Relaxed surfaces of BiNb3O16Na9Ag3 (R3m)

Miller indices refer to the conventional cell with roughly a = 13.1 Å, c = 8.1 Å. A slab's termination, or an adsorbate's site, needn't be the most stable one. Unless it was free, the lattice is the bulk crystal's, which may come from another functional.

A (02-21) slab (9 Ag, 3 Bi, 27 Na, 9 Nb and 48 O atoms), relaxed in r2SCAN with the first 32 atoms held:
96
Lattice="9.3507 0 0 -0.0688 9.3504 0 0 0 26.9581" pbc="T T F"
O 3.702 3.655 12.114
O 5.654 5.622 12.114
Ag 1.163 8.128 12.085
O 1.566 5.708 12.236
O 3.585 7.743 12.236
Na 3.514 1.081 12.311
Na 8.199 1.144 12.269
O 5.836 1.352 12.264
Bi 5.897 3.428 12.339
Ag 0.967 3.451 12.317
O 7.973 3.505 12.264
Na 8.227 5.828 12.311
Ag 5.838 8.358 12.317
Nb 3.441 5.866 12.363
O 1.139 1.03 12.701
O 8.261 8.204 12.701
O 3.577 5.732 14.226
O 5.836 3.489 14.416
Na 5.861 1.126 14.625
Nb 1.278 1.175 14.577
Na 8.199 3.482 14.625
Na 1.193 5.739 14.615
Na 3.551 8.115 14.615
Nb 8.117 8.064 14.577
O 3.143 1.053 14.698
O 1.139 3.049 14.735
Na 3.514 3.439 14.687
Na 5.868 5.811 14.687
O 8.252 6.199 14.698
O 6.241 8.189 14.735
O 0.979 8.31 14.822
O 8.468 0.876 14.873
Ag 0.977 3.689 7.41
Bi 1.305 7.987 7.414
Ag 5.601 8.346 7.41
O 0.57 1.516 7.466
O 7.77 8.769 7.466
Na 3.635 1.233 7.556
O 6.046 1.462 7.573
O 7.864 3.294 7.573
Na 8.076 5.707 7.556
Na 3.528 5.78 7.593
O 1.126 5.871 7.551
O 3.42 8.182 7.551
Ag 5.844 3.481 7.706
Nb 8.101 1.241 7.888
O 3.749 3.529 8.074
O 5.781 5.575 8.074
O 1.106 8.184 9.476
O 8.155 1.187 9.731
Na 1.132 5.857 9.896
Na 3.434 8.175 9.896
Na 1.185 1.141 9.955
Na 5.788 1.062 9.992
O 3.525 1.548 10.047
Nb 3.414 3.414 9.965
O 1.564 3.565 9.998
Na 8.263 3.555 9.992
O 7.76 5.814 10.047
Nb 5.893 5.911 9.965
O 5.728 7.761 9.998
Na 8.15 8.157 9.955
O 5.663 3.661 10.217
O 3.725 5.585 10.212
O 1.041 0.908 16.792
Ag 5.925 3.4 16.767
Na 3.503 5.805 16.779
O 8.382 8.302 16.792
O 6.31 1 16.907
O 8.329 3.033 16.907
O 1.165 5.994 16.929
O 3.296 8.142 16.929
Na 3.648 1.072 16.955
Nb 8.198 1.144 17.044
Na 8.236 5.694 16.955
Bi 1.228 8.063 17.041
O 3.575 3.45 17.093
Ag 1.179 3.62 17.113
O 5.858 5.75 17.093
Ag 5.671 8.145 17.113
O 8.307 1.036 18.9
Nb 3.592 3.442 18.98
Nb 5.867 5.734 18.98
O 1.164 8.127 19.1
O 3.809 5.501 19.181
Na 1.362 1.144 19.332
Na 5.948 1.152 19.344
O 3.762 1.586 19.256
Na 8.174 3.394 19.344
O 7.723 5.577 19.256
Na 1.328 5.774 19.344
Na 3.518 7.98 19.344
Na 8.148 7.98 19.332
O 1.795 3.539 19.544
O 5.593 3.73 19.494
O 5.756 7.53 19.544

A (11-20) slab (6 Ag, 2 Bi, 18 Na, 6 Nb and 32 O atoms), relaxed in r2SCAN:
64
Lattice="8.0781 0 0 2.7458 7.6813 0 0 0 28.0965" pbc="T T F"
Na 6.001 5.407 7.525
Ag 5.713 0.002 7.695
O 4.855 2.109 7.859
O 7.196 3.671 7.909
Nb 6.162 2.679 9.013
Na 8.778 4.607 9.145
O 7.27 6.527 9.103
Na 3.388 1.077 9.205
O 7.192 1.068 9.205
Na 3.277 6.881 9.291
O 2.396 3.073 9.399
O 4.815 4.723 9.382
Ag 0.806 1.852 10.671
Bi 6.112 5.8 10.738
O 4.898 7.498 10.714
O 4.886 2.329 10.789
O 7.127 3.845 10.773
Nb 3.296 3.881 10.768
O 2.33 5.513 10.784
Na 8.826 7.576 10.806
O 2.396 3.071 12.236
O 4.893 4.687 12.174
O 7.334 6.597 12.214
O 7.248 1.33 12.271
Na 3.369 0.962 12.404
Na 3.412 6.796 12.436
Nb 6.137 2.847 12.499
Na 8.856 4.824 12.46
O 4.889 2.153 13.734
O 7.219 3.762 13.731
Ag 8.712 7.648 13.871
Na 0.739 1.971 13.995
Na 6.15 5.812 14.102
Ag 3.3 3.808 14.226
O 2.223 5.993 14.363
O 4.553 7.602 14.365
Na 3.444 0.984 15.636
Nb 3.471 6.687 15.598
Na 6.078 2.955 15.661
Na 8.78 4.802 15.693
O 4.582 5.171 15.826
O 7.56 0.846 15.923
O 1.922 2.756 15.883
O 7.808 6.912 15.861
O 1.715 0.005 17.324
Nb 5.962 0.04 17.329
O 4.996 1.673 17.313
Na 3.414 3.736 17.291
O 2.22 6.169 17.307
Bi 0.7 1.959 17.359
O 7.564 3.658 17.382
Ag 6.218 5.692 17.426
O 7.481 0.883 18.715
O 7.808 6.914 18.698
Na 5.943 3.04 18.806
O 4.526 4.908 18.892
Na 8.799 4.917 18.892
Na 3.366 0.766 18.951
O 1.859 2.686 18.994
Nb 3.496 6.519 19.084
O 2.189 5.95 20.237
O 4.53 7.511 20.188
Ag 3.047 3.843 20.402
Na 0.589 1.566 20.571

A (12-32) slab (12 Ag, 4 Bi, 36 Na, 12 Nb and 64 O atoms), relaxed in r2SCAN with the first 49 atoms held:
128
Lattice="9.3507 0 0 -4.6066 14.7519 0 0 0 27.5583" pbc="T T F"
O 3.723 2.094 11.58
O -3.377 11.907 11.737
O 1.116 4.729 11.842
O 6.379 4.609 11.93
Na -1.014 11.847 11.938
Nb -1.096 4.419 12
Na 3.689 4.472 11.963
Na 3.652 11.868 12.01
O 1.276 12.222 12.18
O -0.836 6.595 12.465
Nb 1.416 14.051 12.623
O 3.435 6.69 12.654
Ag 5.78 6.724 12.722
Na -3.352 14.081 12.684
Bi 1.359 6.739 12.75
O 3.281 14.128 12.776
O -0.745 14.24 12.999
O 1.298 8.732 13.337
Nb 3.579 1.633 13.403
Na 8.364 1.572 13.423
Na 3.661 8.928 13.408
O 1.703 1.464 13.514
Na -1.023 8.974 13.467
O 5.792 1.321 13.558
O -0.961 3.956 13.81
O 5.951 8.899 13.853
Ag -3.306 11.231 13.983
O 3.714 3.363 14.109
Ag 1.369 10.939 14.13
Na 1.331 3.735 14.222
Na 6.006 3.826 14.176
O -0.884 11.548 14.248
O 3.792 10.963 14.543
O 1.298 6.023 14.701
O 1.185 13.598 14.805
Na 3.661 5.964 14.901
Na 3.758 13.34 14.926
O -2.903 13.477 14.893
Na -1.023 5.984 14.973
Nb -1.028 13.288 14.963
O 5.951 6.339 15.143
O 3.839 0.712 15.428
O 8.11 0.807 15.618
Na 1.323 8.198 15.647
Nb 6.091 8.167 15.587
Ag 1.105 0.841 15.685
Bi 6.035 0.855 15.714
O -1.394 8.244 15.74
O 3.93 8.356 15.962
Na 3.579 6.246 7.511
Na -1.249 6.25 7.466
O 5.839 6.321 7.556
O 1.174 6.129 7.972
Ag 5.681 8.237 8.115
Ag 1.295 8.233 8.327
O 3.368 8.463 8.287
O -0.855 8.067 8.707
O 5.36 10.208 8.831
O 1.524 10.207 8.879
Na -0.872 10.359 8.924
Na 8.151 3.145 9.028
O 1.116 3.473 9.077
Na 3.656 3.029 9.222
O 5.906 2.961 9.252
Nb 3.517 10.304 9.297
O 3.368 12.178 9.536
Nb 1.313 5.211 9.634
Na 5.898 5.238 9.59
Ag 1.144 12.539 9.571
O -1.05 12.522 9.743
Bi -3.175 12.663 9.747
O 3.183 5.244 9.79
O -0.844 5.394 10.042
O -3.363 14.618 10.443
Na 3.625 14.679 10.436
Na 3.711 7.375 10.48
Nb -1.146 7.535 10.513
Na -0.969 14.735 10.527
O 6.346 7.374 10.571
O 1.095 7.234 10.667
Ag 1.301 2.054 10.947
O 1.288 14.725 10.881
O 3.572 9.706 11.035
Ag 6.021 2.275 11.185
O -1.031 9.267 11.212
O 8.414 2.68 11.283
Na 5.971 9.627 11.297
Na 1.219 9.728 11.292
Na 8.308 3.061 16.157
O 5.972 2.849 16.266
Na 3.694 3.129 16.389
O 1.706 10.407 16.43
Na -0.873 10.48 16.416
Nb 3.602 10.505 16.417
O 1.311 3.054 16.529
O 5.887 10.215 16.625
O -0.918 12.875 16.763
Ag 1.416 5.332 16.953
Ag 5.982 5.083 17.142
O 3.836 12.216 17.09
Na -3.29 12.847 17.137
O -0.984 5.138 17.227
O 3.807 5.696 17.172
Na 1.389 12.665 17.156
O 5.96 0.147 17.651
Na 3.616 0.199 17.905
Na 8.301 0.173 17.94
Na -0.834 7.446 17.928
O 1.684 7.442 17.914
O 5.901 7.753 17.882
Nb 3.587 7.453 18.003
O 1.216 0.507 18.186
Nb 1.328 2.4 18.299
O 3.621 9.468 18.263
O -0.773 2.494 18.539
Na 6.098 2.209 18.604
O 3.179 2.459 18.605
O -1.081 9.647 18.551
Ag 1.123 9.673 18.664
Bi 6.21 9.71 18.67
Nb -1.019 4.475 18.992
Na 3.895 4.474 19.3
O 6.493 4.25 19.445
O 0.984 4.042 19.452
O 3.845 6.813 19.718
O -0.822 6.085 19.908
Na 6.182 6.478 20.008
Na 1.414 6.308 20.055

A (13-41) slab (12 Ag, 4 Bi, 36 Na, 12 Nb and 64 O atoms), relaxed in r2SCAN with the first 54 atoms held:
128
Lattice="9.3507 0 0 4.5378 14.8167 0 0 0 28.0663" pbc="T T F"
O 8.308 13.486 11.634
Na 5.868 5.802 11.715
O 12.579 13.296 11.729
Na 10.544 5.847 11.805
Ag 5.574 13.228 11.762
Bi 10.504 13.2 11.776
O 3.577 6.212 11.938
O 5.723 0.536 12.255
O 1.635 0.579 12.398
Nb 3.441 8.02 12.412
Na 8.296 0.669 12.507
Na 8.227 8.057 12.464
Nb 3.51 0.689 12.568
O 10.916 8.089 12.602
O 5.654 8.176 12.723
O 3.654 2.51 13.04
Ag 1.232 2.923 13.018
Na 10.467 10.294 13.218
Nb 5.885 10.355 13.188
Ag 5.907 3.068 13.311
O 7.75 10.202 13.264
O 3.724 9.979 13.375
O 8.329 2.801 13.626
O 10.443 12.602 13.766
Na 8.199 5.11 13.939
O 5.745 12.084 13.93
Na 3.514 5.037 13.959
O 5.836 5.31 14
Na 8.121 12.47 14.007
Na 12.805 12.529 13.962
O 10.489 4.866 14.313
O 8.183 14.79 14.294
O 3.702 7.542 14.585
Bi 5.897 7.256 14.727
Ag 10.318 7.284 14.713
O 7.973 7.352 14.679
Na 5.8 14.675 14.665
Na 10.475 14.72 14.756
O 8.321 0.269 14.888
O 5.654 9.409 15.205
O 10.916 9.452 15.348
Na 3.62 2.113 15.415
Nb 8.186 2.076 15.362
Na 8.227 9.542 15.457
Nb 3.441 9.562 15.518
O 6.31 2.145 15.552
O 1.048 2.232 15.673
O 3.585 11.383 15.99
Ag 10.514 11.796 15.968
Nb 10.629 4.411 16.139
O 3.143 4.258 16.215
Na 5.861 4.351 16.169
O 8.468 4.035 16.326
Ag 5.838 11.941 16.261
Ag 1.604 0.609 7.332
O 8.2 14.804 7.783
Na 3.835 2.26 7.913
O 0.938 2.516 7.965
Na 8.055 2.67 8.105
O 5.929 2.068 8.484
Bi 1.432 4.458 8.591
O 3.561 4.456 8.744
Ag 5.734 4.626 8.721
O 7.922 5.002 8.782
Na 10.228 12.055 8.755
O 8.128 12.294 9.063
Nb 7.885 14.045 9.438
Na 3.694 6.695 9.493
O 6.073 6.878 9.529
O 9.946 7.022 9.506
O 6.002 14.186 9.644
Na 12.995 14.192 9.656
Nb 8.129 6.597 9.787
O 10.403 14.12 9.803
O 7.878 8.615 10.139
Nb 6.001 1.512 10.237
Na 1.133 1.587 10.229
Ag 10.299 9.087 10.234
Ag 5.836 8.797 10.271
O 7.893 1.422 10.352
O 3.826 1.131 10.453
O 1.218 3.896 10.584
O 3.689 8.736 10.66
Na 8.014 10.996 10.845
O 10.494 11.188 10.939
O 5.855 3.234 11.02
Na 3.561 3.63 10.956
Na 8.238 3.611 11.124
Na 3.451 10.999 11.11
O 5.715 10.687 11.322
O 8.17 5.954 11.517
O 8.173 11.696 16.281
Na 8.127 14.056 16.742
Na 3.432 6.603 16.817
O 5.774 6.708 16.763
O 10.533 6.124 16.864
Na 12.832 13.938 16.872
O 5.774 14.192 16.938
Na 8.352 6.747 17.078
O 10.46 13.881 17.077
O 3.585 8.881 17.245
O 8.439 1.56 17.49
Na 5.953 8.876 17.637
Bi 1.279 1.311 17.702
O 3.371 1.374 17.667
O 8.315 9.244 17.748
Na 10.556 8.938 17.78
Ag 5.812 1.313 17.851
Nb 8.108 11.111 18.077
O 1.086 3.422 18.188
Na 3.764 3.486 18.237
O 6.148 3.546 18.268
Na 3.752 10.936 18.392
Nb 8.082 3.604 18.482
O 6.278 11.001 18.578
O 10.139 11.136 18.691
Ag 6.123 5.869 18.766
Nb 10.53 13.118 18.816
O 8.312 5.372 18.927
O 8.345 12.913 18.871
O 12.4 12.968 18.97
Na 5.777 13.204 19.115
O 1.249 0.672 19.685
Na 3.579 0.177 19.766
Na 8.078 0.475 19.903
O 10.32 14.484 20.031
O 8.257 2.746 20.068
Na 1.002 2.772 20.493
